Relaxed structures from a DFT study of these cases:
- the reaction Cu* + I* + pyridine(g) → Cu vacancy + CuI(py)(g) (py = pyridine) at a top Cu atom (originally bonded to 3 I) on CuI(110)
- the vacancy left by removing a top Cu atom (originally bonded to 3 I) and 1 I on CuI(110)
- the etch reaction CuI(s) + pyridine(g) → CuI(py)(g) (py = pyridine) of bulk CuI (F-43m)
- the reaction Cu* + I* → Cu vacancy + CuI(g) at a top Cu atom (originally bonded to 3 I) on CuI(110)
- the reaction Cu(py)* + I* → Cu vacancy + CuI(py)(g) (py = pyridine) at a top Cu atom (originally bonded to 3 I) on CuI(110)
- the reaction Cu* + pyridine(g) → Cu(py)* (py = pyridine) at a top Cu atom (originally bonded to 3 I) on CuI(110)
- a top Cu atom (originally bonded to 3 I) carrying 1 py (py = pyridine) on CuI(110)

They can include metastable forms and reference structures, such as a clean host or a free molecule. Learned potentials proposed many of the starting structures, and made any amorphous part.

A slab (C5Cu24H5I24N), relaxed in r2SCAN+rVV10 with the first 12 atoms held:
59
Lattice="12.6817 0 0 4.2272 11.9565 0 0 0 27.5" pbc="T T F"
I 4.222 1.536 6
I 8.449 1.537 6.001
I 12.676 1.537 6
I 4.218 7.516 6.001
I 8.446 7.517 6
I 12.673 7.516 6.001
Cu 2.108 2.527 6.968
Cu 6.334 2.529 6.967
Cu 10.562 2.529 6.968
Cu 6.331 8.509 6.967
Cu 10.558 8.508 6.967
Cu 14.785 8.508 6.967
Cu 4.215 0.225 8.201
Cu 4.212 6.221 8.223
Cu 8.464 6.217 8.211
Cu 12.657 6.221 8.213
Cu 8.454 0.286 8.252
Cu 12.675 0.289 8.253
I 2.1 4.642 8.325
I 6.334 4.648 8.321
I 6.319 10.626 8.333
I 10.572 10.633 8.328
I 14.793 10.64 8.34
I 10.561 4.631 8.356
I 4.215 1.559 10.43
I 8.379 1.719 10.413
I 12.729 1.719 10.416
I 4.207 7.558 10.429
I 12.687 7.626 10.387
I 8.468 7.65 10.363
Cu 6.294 9.128 10.444
Cu 10.554 3.201 10.532
Cu 2.33 3.334 10.542
Cu 6.1 3.332 10.536
Cu 10.604 9.207 10.484
Cu 14.823 9.177 10.48
Cu 4.219 5.108 11.374
Cu 8.484 5.585 11.789
Cu 12.67 5.559 11.821
Cu 4.227 11.534 11.756
Cu 12.611 11.548 11.775
Cu 4.171 0.085 12.58
I 6.327 10.464 12.642
I 10.564 4.541 12.746
I 6.353 4.622 12.732
I 10.512 10.504 12.69
I 14.763 10.554 12.658
I 2.114 4.588 12.762
N 4.148 1.218 14.208
H 6.204 1.386 14.232
H 2.091 1.18 14.338
C 5.292 1.678 14.741
C 2.994 1.562 14.801
C 2.941 2.356 15.933
C 5.323 2.479 15.869
H 6.274 2.828 16.248
H 1.981 2.605 16.365
C 4.127 2.825 16.48
H 4.118 3.454 17.362

A slab (C5Cu24H5I24N), relaxed in r2SCAN+rVV10 with the first 12 atoms held:
59
Lattice="12.6817 0 0 4.2272 11.9565 0 0 0 27.5" pbc="T T F"
I 4.222 1.536 6
I 8.449 1.537 6.001
I 12.676 1.537 6
I 4.218 7.516 6.001
I 8.446 7.517 6
I 12.673 7.516 6.001
Cu 2.108 2.527 6.968
Cu 6.334 2.529 6.967
Cu 10.562 2.529 6.968
Cu 6.331 8.509 6.967
Cu 10.558 8.508 6.967
Cu 14.785 8.508 6.967
Cu 4.213 0.224 8.2
Cu 4.213 6.224 8.224
Cu 8.463 6.218 8.211
Cu 12.658 6.219 8.212
Cu 8.453 0.285 8.252
Cu 12.675 0.288 8.252
I 2.101 4.643 8.324
I 6.333 4.649 8.321
I 6.318 10.624 8.335
I 10.571 10.633 8.328
I 14.792 10.639 8.34
I 10.561 4.632 8.356
I 4.213 1.558 10.428
I 8.38 1.722 10.411
I 12.729 1.718 10.415
I 4.205 7.56 10.431
I 8.462 7.645 10.368
I 12.683 7.628 10.385
Cu 10.556 3.204 10.532
Cu 2.328 3.332 10.54
Cu 6.098 3.332 10.535
Cu 6.291 9.131 10.45
Cu 10.594 9.2 10.479
Cu 14.818 9.177 10.481
Cu 4.215 5.109 11.373
Cu 8.474 5.579 11.795
Cu 12.659 5.559 11.816
Cu 4.233 11.536 11.76
Cu 12.618 11.555 11.777
Cu 4.179 0.087 12.58
I 6.332 10.467 12.648
I 10.558 4.538 12.75
I 6.343 4.614 12.737
I 10.517 10.506 12.682
I 14.767 10.556 12.659
I 2.105 4.591 12.756
N 4.151 1.217 14.21
H 2.091 1.21 14.309
H 6.208 1.354 14.264
C 2.993 1.576 14.787
C 5.293 1.658 14.76
C 2.935 2.366 15.921
C 5.32 2.452 15.893
H 1.973 2.628 16.34
H 6.27 2.786 16.288
C 4.12 2.814 16.488
H 4.108 3.438 17.373

A slab (C5Cu24H5I24N), relaxed in r2SCAN+rVV10 with the first 12 atoms held:
59
Lattice="12.6817 0 0 4.2272 11.9565 0 0 0 27.5" pbc="T T F"
I 4.222 1.536 6
I 8.449 1.537 6.001
I 12.676 1.537 6
I 4.218 7.516 6.001
I 8.446 7.517 6
I 12.673 7.516 6.001
Cu 2.108 2.527 6.968
Cu 6.334 2.529 6.967
Cu 10.562 2.529 6.968
Cu 6.331 8.509 6.967
Cu 10.558 8.508 6.967
Cu 14.785 8.508 6.967
Cu 3.516 0.639 8.249
Cu 12.681 6.182 8.172
Cu 0.712 0.693 8.273
I 6.327 4.664 8.324
Cu 4.247 6.312 8.265
Cu 8.452 6.271 8.254
I 10.408 10.645 8.273
I 14.931 10.64 8.297
I 10.568 4.637 8.352
I 2.137 4.651 8.366
I 6.311 10.481 8.527
Cu 12.666 11.535 9.052
I 8.384 1.794 10.428
I 12.679 7.516 10.405
I 8.549 7.634 10.434
I 4.206 1.613 10.52
I 12.779 1.768 10.512
Cu 10.581 3.246 10.532
I 4.141 7.573 10.49
Cu 11.257 9.701 10.475
Cu 14.024 9.731 10.494
Cu 6.09 3.42 10.555
Cu 2.36 3.456 10.65
Cu 6.323 8.917 10.685
Cu 4.275 5.228 11.504
Cu 12.631 11.528 11.67
Cu 8.494 5.553 11.809
Cu 4.277 11.612 11.901
Cu 12.707 5.526 11.979
Cu 4.184 0.098 12.654
I 6.349 10.471 12.75
I 10.573 4.495 12.799
I 6.386 4.584 12.809
I 10.541 10.545 12.777
I 14.793 10.639 12.766
I 2.177 4.63 12.903
N 4.17 1.227 14.288
H 6.227 1.379 14.331
H 2.111 1.205 14.398
C 5.313 1.67 14.837
C 3.013 1.571 14.875
C 2.956 2.347 16.019
C 5.34 2.451 15.979
H 1.994 2.598 16.445
H 6.29 2.785 16.373
C 4.141 2.797 16.585
H 4.129 3.409 17.478

A molecule (C5CuH5IN), relaxed in r2SCAN+rVV10:
13
C5CuH5IN
Cu 0.043 -0.015 2.747
I 0.079 -0.026 5.094
N 0.014 -0.005 0.883
C 1.144 0.182 0.173
C 1.159 0.196 -1.209
C -0.03 0.011 -1.901
C -1.197 -0.183 -1.174
C -1.138 -0.185 0.207
H 2.048 0.323 0.75
H 2.095 0.351 -1.73
H -0.047 0.017 -2.984
H -2.148 -0.332 -1.666
H -2.023 -0.333 0.811
